Relaxed structures: Cmcm LaRh(111) on Fm-3m MgO(100)

2 cells of LaRh(111) on 8 of MgO(100), with [10-1] along [011]; the film is strained by +3.8% and −0.2% in the plane and −2.0% along its normal. The learned potential PET-MAD placed the film on the substrate, for up to three pairs of terminations. DFT then relaxed up to 6 Å on each side of the interface, with the rest of the substrate held and the rest of the film rigid, and the same atoms of each slab alone.

The interface (20 La, 72 Mg, 72 O and 20 Rh atoms), relaxed in r2SCAN+rVV10:
184
Lattice="-5.9181 0 0 -2.9591 -11.8363 0 0 0 44.8" pbc="T T F"
O -7.4 -10.357 7.211
O -4.441 -10.357 7.211
Mg -5.921 -8.878 7.227
Mg -2.962 -8.878 7.227
O -7.4 -7.398 7.211
O -4.441 -7.398 7.211
Mg -5.921 -5.918 7.227
Mg -2.962 -5.918 7.227
O -4.441 -4.439 7.211
O -1.482 -4.439 7.211
Mg -5.921 -2.959 7.227
Mg -2.962 -2.959 7.227
O -4.441 -1.48 7.211
O -1.482 -1.48 7.211
Mg -2.962 0 7.227
Mg -0.003 0 7.227
Mg -7.4 -10.357 9.315
Mg -4.441 -10.357 9.315
O -5.921 -8.878 9.334
O -2.962 -8.878 9.334
Mg -7.4 -7.398 9.315
Mg -4.441 -7.398 9.315
O -5.921 -5.919 9.334
O -2.962 -5.919 9.334
Mg -4.441 -4.439 9.315
Mg -1.482 -4.439 9.315
O -5.921 -2.96 9.334
O -2.962 -2.96 9.334
Mg -4.441 -1.48 9.315
Mg -1.482 -1.48 9.315
O -2.962 -0.001 9.334
O -0.003 -0.001 9.334
O -7.399 -10.357 11.427
O -4.44 -10.357 11.427
Mg -5.92 -8.878 11.41
Mg -2.961 -8.878 11.41
O -7.399 -7.398 11.427
O -4.44 -7.398 11.427
Mg -5.92 -5.919 11.41
Mg -2.961 -5.919 11.41
O -4.44 -4.439 11.427
O -1.481 -4.439 11.427
Mg -5.92 -2.959 11.41
Mg -2.961 -2.959 11.41
O -4.44 -1.48 11.427
O -1.481 -1.48 11.427
Mg -2.961 0 11.41
Mg -0.002 0 11.41
Mg -7.398 -10.357 13.51
Mg -4.439 -10.357 13.51
O -5.918 -8.877 13.51
O -2.959 -8.877 13.51
Mg -7.398 -7.398 13.51
Mg -4.439 -7.398 13.51
O -5.918 -5.918 13.51
O -2.959 -5.918 13.51
Mg -4.439 -4.439 13.51
Mg -1.48 -4.439 13.51
O -5.918 -2.959 13.51
O -2.959 -2.959 13.51
Mg -4.439 -1.48 13.51
Mg -1.48 -1.48 13.51
O -2.959 0 13.51
O 0 0 13.51
O -7.398 -10.357 15.602
O -4.439 -10.357 15.602
Mg -5.918 -8.877 15.602
Mg -2.959 -8.877 15.602
O -7.398 -7.398 15.602
O -4.439 -7.398 15.602
Mg -5.918 -5.918 15.602
Mg -2.959 -5.918 15.602
O -4.439 -4.439 15.602
O -1.48 -4.439 15.602
Mg -5.918 -2.959 15.602
Mg -2.959 -2.959 15.602
O -4.439 -1.48 15.602
O -1.48 -1.48 15.602
Mg -2.959 0 15.602
Mg 0 0 15.602
Mg -7.398 -10.357 17.695
Mg -4.439 -10.357 17.695
O -5.918 -8.877 17.695
O -2.959 -8.877 17.695
Mg -7.398 -7.398 17.695
Mg -4.439 -7.398 17.695
O -5.918 -5.918 17.695
O -2.959 -5.918 17.695
Mg -4.439 -4.439 17.695
Mg -1.48 -4.439 17.695
O -5.918 -2.959 17.695
O -2.959 -2.959 17.695
Mg -4.439 -1.48 17.695
Mg -1.48 -1.48 17.695
O -2.959 0 17.695
O 0 0 17.695
O -7.4 -10.36 19.793
O -4.442 -10.357 19.795
Mg -5.919 -8.878 19.792
Mg -2.963 -8.879 19.798
O -7.398 -7.397 19.796
O -4.438 -7.397 19.791
Mg -5.913 -5.919 19.796
Mg -2.957 -5.918 19.79
O -4.434 -4.439 19.797
O -1.473 -4.441 19.791
Mg -5.914 -2.96 19.794
Mg -2.953 -2.959 19.797
O -4.438 -1.479 19.797
O -1.475 -1.482 19.795
Mg -2.956 -0.002 19.796
Mg -0.004 0.001 19.795
O -2.978 -11.832 21.907
Mg -7.406 -10.368 21.883
Mg -4.452 -10.365 21.909
O -5.927 -8.872 21.881
O -2.969 -8.882 21.896
Mg -7.397 -7.39 21.891
Mg -4.443 -7.395 21.894
O -5.907 -5.919 21.912
O -2.953 -5.916 21.887
Mg -4.433 -4.445 21.901
Mg -1.455 -4.449 21.887
O -5.907 -2.968 21.897
O -2.941 -2.964 21.891
Mg -4.437 -1.477 21.894
Mg -1.467 -1.466 21.904
O -2.947 -0.005 21.901
O -7.397 -10.349 23.917
Mg -5.963 -8.839 23.934
O -4.428 -7.411 23.948
Mg -2.941 -5.935 23.947
O -1.463 -4.446 23.945
O -4.434 -1.518 23.935
Mg -2.962 -8.895 24.001
Mg -5.906 -2.963 23.989
Mg -2.902 -2.919 23.955
O -4.516 -10.338 24.13
O -7.426 -7.4 24.088
O -4.367 -4.429 24.133
O -1.452 -1.464 24.089
Mg -5.879 -0.002 24.062
Mg -3.025 -0.033 24.053
Mg -5.897 -5.948 24.151
Rh -7.013 -4.398 26.466
Rh -8.064 -10.507 26.576
La -4.76 -9.979 26.746
La -4.091 -4.142 26.746
La -1.88 -7.426 27.093
La -1.025 -1.633 27.152
Rh -5.124 -7.036 27.31
Rh -3.818 -1.067 27.383
Rh -5.061 -11.3 29.214
Rh -3.661 -5.388 29.188
La -7.993 -10.676 29.306
La -6.64 -4.758 29.369
La -5.028 -8.153 29.906
La -3.639 -2.243 29.891
Rh -2.063 -7.646 30.064
Rh -0.635 -1.754 30.088
Rh -6.474 -6.014 31.895
Rh -4.994 -0.096 31.895
La -4.991 -11.367 32.034
La -3.511 -5.449 32.034
La -7.934 -8.884 32.643
La -6.455 -2.965 32.643
Rh -4.971 -8.318 32.777
Rh -3.491 -2.4 32.777
La -6.351 -6.28 34.668
La -4.871 -0.361 34.668
Rh -3.386 -6.696 34.901
Rh -1.907 -0.778 34.901
La -4.59 -9.563 35.12
La -3.11 -3.645 35.12
Rh -7.449 -9.215 35.421
Rh -5.97 -3.296 35.421
Rh -3.348 -10.878 37.146
Rh -5.458 -7.525 37.108
Rh -1.869 -4.96 37.146
Rh -3.978 -1.607 37.108
La -2.579 -7.673 37.514
La -1.1 -1.755 37.514
La -6.538 -10.913 37.76
La -5.058 -4.995 37.76

The strained slab of Cmcm LaRh(111) alone (20 La and 20 Rh atoms), relaxed in r2SCAN+rVV10:
40
Lattice="-5.9181 0 0 -2.9591 -11.8363 0 0 0 25.6" pbc="T T F"
La -4.936 -10.01 7.241
La -3.456 -4.092 7.241
Rh -7.945 -10.635 7.347
Rh -6.467 -4.716 7.347
La -1.941 -7.573 7.828
La -0.462 -1.655 7.828
Rh -4.981 -7.118 8.008
Rh -3.501 -1.2 8.008
Rh -4.827 -11.287 9.655
Rh -3.348 -5.369 9.655
La -7.786 -10.692 9.906
La -6.306 -4.774 9.906
La -4.797 -8.199 10.455
La -3.318 -2.281 10.455
Rh -7.747 -7.624 10.653
Rh -6.267 -1.706 10.653
Rh -6.159 -6.071 12.467
Rh -4.679 -0.152 12.467
La -4.675 -11.424 12.605
La -3.196 -5.506 12.605
La -7.619 -8.94 13.215
La -6.14 -3.022 13.215
Rh -4.655 -8.375 13.348
Rh -3.176 -2.457 13.348
La -6.036 -6.336 15.24
La -4.556 -0.418 15.24
Rh -3.071 -6.753 15.473
Rh -1.592 -0.835 15.473
La -4.274 -9.619 15.692
La -2.795 -3.701 15.692
Rh -7.134 -9.271 15.993
Rh -5.654 -3.353 15.993
Rh -3.033 -10.935 17.718
Rh -5.143 -7.581 17.68
Rh -1.553 -5.016 17.718
Rh -3.663 -1.663 17.68
La -2.264 -7.729 18.085
La -0.785 -1.811 18.085
La -6.223 -10.969 18.331
La -4.743 -5.051 18.331
